Relaxed structures: C2/m As2Te3(001) on P21/c As2S3(010)

5 cells of As2Te3(001) on 3 of As2S3(010), with [150] along [001]; the film is strained by +2.9% and −3.3% in the plane and −0.3% along its normal. The learned potential PET-MAD placed the film on the substrate, for up to three pairs of terminations. DFT then relaxed up to 6 Å on each side of the interface, with the rest of the substrate held and the rest of the film rigid, and the same atoms of each slab alone.

The interface (108 As, 72 S and 90 Te atoms), relaxed in r2SCAN+rVV10:
270
Lattice="4.1694 11.4716 0 -12.7733 0 0 0 0 61.44" pbc="T T F"
S -8.408 9.723 6.676
S -4.15 9.723 6.676
S 0.107 9.723 6.676
S -8.357 4.653 6.771
S -4.099 4.653 6.771
S 0.158 4.653 6.771
As -6.918 11.314 7.352
As -2.66 11.314 7.352
As 1.598 11.314 7.352
As -11.11 3.079 7.453
As -6.853 3.079 7.453
As -2.595 3.079 7.453
S -6.046 7.175 7.676
S -1.788 7.175 7.676
S 2.47 7.175 7.676
S -8.138 1.438 8.398
S -3.88 1.438 8.398
S 0.378 1.438 8.398
As -9.003 5.612 8.713
As -4.746 5.612 8.713
As -0.488 5.612 8.713
As -9.024 8.818 8.654
As -4.766 8.818 8.654
As -0.508 8.818 8.654
S -6.286 10.385 9.301
S -2.028 10.385 9.301
S 2.23 10.385 9.301
S -10.49 4.006 9.426
S -6.232 4.006 9.426
S -1.974 4.006 9.426
S -6.491 7.484 11.484
S -2.233 7.484 11.484
S 2.024 7.484 11.484
S -10.694 1.14 11.663
S -6.436 1.14 11.663
S -2.178 1.14 11.663
As -7.965 5.888 12.214
As -3.707 5.888 12.214
As 0.55 5.888 12.214
As -7.946 2.692 12.338
As -3.688 2.692 12.338
As 0.57 2.692 12.338
S -8.847 10.07 12.481
S -4.589 10.07 12.481
S -0.331 10.07 12.481
S -10.932 4.334 13.316
S -6.674 4.334 13.316
S -2.416 4.334 13.316
As -5.861 8.428 13.46
As -1.603 8.428 13.46
As 2.655 8.428 13.46
As -10.05 0.152 13.584
As -5.792 0.152 13.584
As -1.534 0.152 13.584
S -8.609 6.875 14.134
S -4.351 6.875 14.134
S -0.093 6.875 14.134
S -8.576 1.748 14.314
S -4.318 1.748 14.314
S -0.06 1.748 14.314
S -8.544 9.724 16.288
S -4.286 9.724 16.288
S -0.028 9.724 16.288
S -8.511 4.596 16.468
S -4.253 4.596 16.468
S 0.005 4.596 16.468
As -7.07 11.32 17.018
As -2.812 11.32 17.018
As 1.446 11.32 17.018
As -11.259 3.043 17.142
As -7.001 3.043 17.142
As -2.743 3.043 17.142
S -6.188 7.137 17.286
S -1.93 7.137 17.286
S 2.328 7.137 17.286
S -8.273 1.402 18.121
S -4.015 1.402 18.121
S 0.243 1.402 18.121
As -9.174 8.779 18.265
As -4.916 8.779 18.265
As -0.658 8.779 18.265
As -9.154 5.584 18.389
As -4.897 5.584 18.389
As -0.639 5.584 18.389
S -6.426 10.332 18.939
S -2.168 10.332 18.939
S 2.09 10.332 18.939
S -10.628 3.988 19.119
S -6.371 3.988 19.119
S -2.113 3.988 19.119
S -6.767 7.579 21.148
S -6.567 1.039 21.32
S -10.967 1.082 21.325
S 1.777 7.532 21.279
S -2.487 7.566 21.258
S -2.361 1.061 21.367
As -8.077 2.657 21.77
As -8.184 5.911 21.819
As -3.879 2.666 21.869
As -3.959 5.927 21.88
As 0.342 5.861 21.856
As 0.321 2.664 21.975
S -4.799 10.084 22.264
S -9.084 10.039 22.355
S -0.519 10.04 22.399
S -6.84 4.325 22.769
S -11.138 4.307 22.914
S -2.667 4.343 22.904
As -6.152 8.462 23.162
As -10.237 0.244 23.293
As -1.84 8.39 23.276
As 2.459 8.353 23.299
As -5.993 0.228 23.359
As -1.763 0.201 23.386
S -8.758 1.904 23.809
S -8.784 6.749 23.841
S -0.383 6.723 23.833
S -4.709 6.835 23.827
S -4.495 1.858 23.904
S -0.266 1.809 23.998
As -6.379 3.514 26.346
As -2.903 5.776 26.334
As 0.401 8.239 26.416
As 3.764 10.469 26.448
As -9.874 1.293 26.513
Te 1.805 6.167 27.143
Te -4.999 1.482 27.244
Te -1.528 3.766 27.221
Te -7.576 8.431 27.164
Te -4.234 10.734 27.171
Te -5.22 5.528 27.759
Te -1.899 7.823 27.824
Te -8.628 3.296 27.864
Te -12.101 0.928 28.028
Te 1.527 10.154 27.956
As -3.645 3.346 29.149
As -0.265 5.622 29.117
As -9.671 7.916 29.149
As -7.061 1.056 29.156
As -6.289 10.199 29.173
Te -2.257 1.333 30.328
Te 1.147 3.632 30.294
Te -8.242 5.916 30.308
Te -4.86 8.195 30.318
Te -1.483 10.508 30.296
Te -2.545 5.318 30.845
Te 0.839 7.607 30.85
Te -9.366 0.712 30.888
Te -5.947 3.023 30.864
Te -8.556 9.893 30.878
As -4.498 1.015 32.01
As -1.11 3.309 32.01
As -10.494 5.604 32.01
As -7.106 7.898 32.01
As -3.717 10.192 32.01
Te -12.355 1.119 33.468
Te -8.966 3.414 33.468
Te -5.578 5.708 33.468
Te -2.189 8.002 33.468
Te 1.199 10.296 33.468
Te -6.683 0.562 33.936
Te -3.295 2.856 33.936
Te 0.094 5.15 33.936
Te -9.291 7.444 33.936
Te -5.902 9.739 33.936
As -1.886 0.873 34.943
As -11.271 3.167 34.943
As -7.883 5.462 34.943
As -4.494 7.756 34.943
As -1.106 10.051 34.943
As -9.197 0.551 36.199
As -5.808 2.845 36.199
As -2.42 5.139 36.199
As 0.969 7.434 36.199
As -8.416 9.728 36.199
Te -4.412 0.86 37.229
Te -1.024 3.154 37.229
Te -10.408 5.449 37.229
Te -7.02 7.743 37.229
Te -3.631 10.037 37.229
Te -11.516 0.31 37.667
Te -8.127 2.604 37.667
Te -4.739 4.899 37.667
Te -1.35 7.193 37.667
Te 2.038 9.487 37.667
As -6.593 0.432 39.14
As -3.204 2.727 39.14
As 0.184 5.021 39.14
As -9.201 7.315 39.14
As -5.812 9.61 39.14
Te -1.766 0.68 40.269
Te -11.151 2.974 40.269
Te -7.762 5.269 40.269
Te -4.374 7.563 40.269
Te -0.985 9.857 40.269
Te -8.861 0.123 40.852
Te -5.473 2.417 40.852
Te -2.084 4.712 40.852
Te 1.304 7.006 40.852
Te -8.08 9.3 40.852
As -4.023 0.381 41.972
As -0.634 2.676 41.972
As -10.019 4.97 41.972
As -6.63 7.264 41.972
As -3.242 9.559 41.972
Te -11.879 0.485 43.43
Te -8.491 2.78 43.43
Te -5.102 5.074 43.43
Te -1.714 7.368 43.43
Te 1.675 9.662 43.43
Te -2.819 2.222 43.898
Te 0.569 4.516 43.898
Te -8.815 6.811 43.898
Te -5.427 9.105 43.898
Te -2.038 11.399 43.898
As -1.411 0.239 44.904
As -10.796 2.534 44.904
As -7.407 4.828 44.904
As -4.019 7.122 44.904
As -0.63 9.417 44.904
As -5.333 2.211 46.16
As -1.944 4.505 46.16
As 1.444 6.8 46.16
As -7.94 9.094 46.16
As -4.552 11.389 46.16
Te -3.937 0.226 47.191
Te -0.548 2.52 47.191
Te -9.933 4.815 47.191
Te -6.544 7.109 47.191
Te -3.156 9.403 47.191
Te -7.652 1.97 47.629
Te -4.263 4.265 47.629
Te -0.875 6.559 47.629
Te 2.514 8.853 47.629
Te -6.871 11.148 47.629
As -2.729 2.093 49.102
As 0.66 4.387 49.102
As -8.725 6.681 49.102
As -5.336 8.976 49.102
As -1.948 11.27 49.102
Te -1.255 0.071 50.226
Te -10.64 2.366 50.226
Te -7.251 4.66 50.226
Te -3.863 6.954 50.226
Te -0.474 9.249 50.226
Te -4.975 1.74 50.845
Te -1.586 4.034 50.845
Te 1.802 6.329 50.845
Te -7.582 8.623 50.845
Te -4.194 10.917 50.845
As -0.12 2.029 51.969
As -9.505 4.323 51.969
As -6.116 6.617 51.969
As -2.728 8.912 51.969
As 0.661 11.206 51.969
Te -7.92 2.094 53.302
Te -4.532 4.388 53.302
Te -1.143 6.682 53.302
Te 2.245 8.977 53.302
Te -7.139 11.271 53.302
Te -2.211 1.524 53.932
Te 1.178 3.819 53.932
Te -8.207 6.113 53.932
Te -4.818 8.407 53.932
Te -1.43 10.702 53.932
As -10.192 1.788 54.739
As -6.804 4.082 54.739
As -3.415 6.377 54.739
As -0.027 8.671 54.739
As 3.362 10.965 54.739

The strained slab of C2/m As2Te3(001) alone (60 As and 90 Te atoms), relaxed in r2SCAN+rVV10:
150
Lattice="4.1694 11.4716 0 -12.7733 0 0 0 0 43.2" pbc="T T F"
As -9.756 1.253 7.441
As -6.367 3.547 7.441
As -2.978 5.842 7.439
As 0.41 8.136 7.44
As -8.976 10.43 7.44
Te -4.954 1.528 8.239
Te -1.566 3.822 8.238
Te 1.823 6.116 8.238
Te -7.562 8.411 8.238
Te -4.173 10.705 8.239
Te -12.021 0.934 8.923
Te -8.632 3.229 8.923
Te -5.243 5.523 8.923
Te -1.855 7.817 8.922
Te 1.533 10.111 8.923
As -7.038 1.022 10.195
As -3.649 3.315 10.196
As -0.261 5.61 10.195
As -9.647 7.904 10.195
As -6.258 10.198 10.196
Te -2.225 1.311 11.346
Te 1.163 3.605 11.346
Te -8.222 5.9 11.346
Te -4.833 8.194 11.346
Te -1.444 10.488 11.346
Te -9.306 0.702 11.914
Te -5.917 2.997 11.914
Te -2.529 5.291 11.914
Te 0.859 7.585 11.914
Te -8.526 9.88 11.914
As -4.459 0.986 13.057
As -1.07 3.281 13.057
As -10.455 5.575 13.057
As -7.067 7.869 13.057
As -3.678 10.164 13.057
Te -12.316 1.09 14.515
Te -8.927 3.385 14.515
Te -5.538 5.679 14.515
Te -2.15 7.973 14.515
Te 1.239 10.268 14.515
Te -6.644 0.533 14.984
Te -3.255 2.827 14.984
Te 0.133 5.122 14.984
Te -9.252 7.416 14.984
Te -5.863 9.71 14.984
As -1.847 0.845 15.99
As -11.232 3.139 15.99
As -7.843 5.433 15.99
As -4.455 7.728 15.99
As -1.066 10.022 15.99
As -9.158 0.522 17.246
As -5.769 2.816 17.246
As -2.38 5.111 17.246
As 1.008 7.405 17.246
As -8.377 9.699 17.246
Te -4.373 0.831 18.276
Te -0.984 3.126 18.276
Te -10.369 5.42 18.276
Te -6.981 7.714 18.276
Te -3.592 10.008 18.276
Te -11.476 0.281 18.714
Te -8.088 2.575 18.714
Te -4.699 4.87 18.714
Te -1.311 7.164 18.714
Te 2.078 9.458 18.714
As -6.554 0.404 20.187
As -3.165 2.698 20.187
As 0.224 4.992 20.187
As -9.161 7.287 20.187
As -5.773 9.581 20.187
Te -1.727 0.651 21.316
Te -11.112 2.946 21.316
Te -7.723 5.24 21.316
Te -4.335 7.534 21.316
Te -0.946 9.829 21.316
Te -8.822 0.095 21.899
Te -5.434 2.389 21.899
Te -2.045 4.683 21.899
Te 1.344 6.978 21.899
Te -8.041 9.272 21.899
As -3.983 0.353 23.019
As -0.595 2.647 23.019
As -9.98 4.941 23.019
As -6.591 7.236 23.019
As -3.203 9.53 23.019
Te -11.84 0.457 24.477
Te -8.452 2.751 24.477
Te -5.063 5.045 24.477
Te -1.675 7.34 24.477
Te 1.714 9.634 24.477
Te -2.78 2.193 24.945
Te 0.608 4.488 24.945
Te -8.776 6.782 24.945
Te -5.388 9.076 24.945
Te -1.999 11.371 24.945
As -1.372 0.211 25.951
As -10.757 2.505 25.951
As -7.368 4.799 25.951
As -3.979 7.094 25.951
As -0.591 9.388 25.951
As -5.293 2.183 27.208
As -1.905 4.477 27.208
As 1.484 6.771 27.208
As -7.901 9.066 27.208
As -4.513 11.36 27.208
Te -3.897 0.197 28.238
Te -0.509 2.492 28.238
Te -9.894 4.786 28.238
Te -6.505 7.08 28.238
Te -3.117 9.375 28.238
Te -7.612 1.942 28.676
Te -4.224 4.236 28.676
Te -0.835 6.53 28.676
Te 2.553 8.825 28.676
Te -6.832 11.119 28.676
As -2.69 2.064 30.149
As 0.699 4.358 30.149
As -8.686 6.653 30.149
As -5.297 8.947 30.149
As -1.909 11.241 30.149
Te -1.216 0.043 31.273
Te -10.601 2.337 31.273
Te -7.212 4.631 31.273
Te -3.824 6.926 31.273
Te -0.435 9.22 31.273
Te -4.936 1.711 31.892
Te -1.547 4.006 31.892
Te 1.841 6.3 31.892
Te -7.543 8.594 31.892
Te -4.155 10.889 31.892
As -0.081 2 33.016
As -9.466 4.295 33.016
As -6.077 6.589 33.016
As -2.689 8.883 33.016
As 0.7 11.178 33.016
Te -7.881 2.065 34.349
Te -4.492 4.359 34.349
Te -1.104 6.654 34.349
Te 2.285 8.948 34.349
Te -7.1 11.242 34.349
Te -2.171 1.496 34.98
Te 1.217 3.79 34.98
Te -8.168 6.084 34.98
Te -4.779 8.379 34.98
Te -1.391 10.673 34.98
As -10.153 1.759 35.786
As -6.765 4.054 35.786
As -3.376 6.348 35.786
As 0.012 8.642 35.786
As 3.401 10.937 35.786
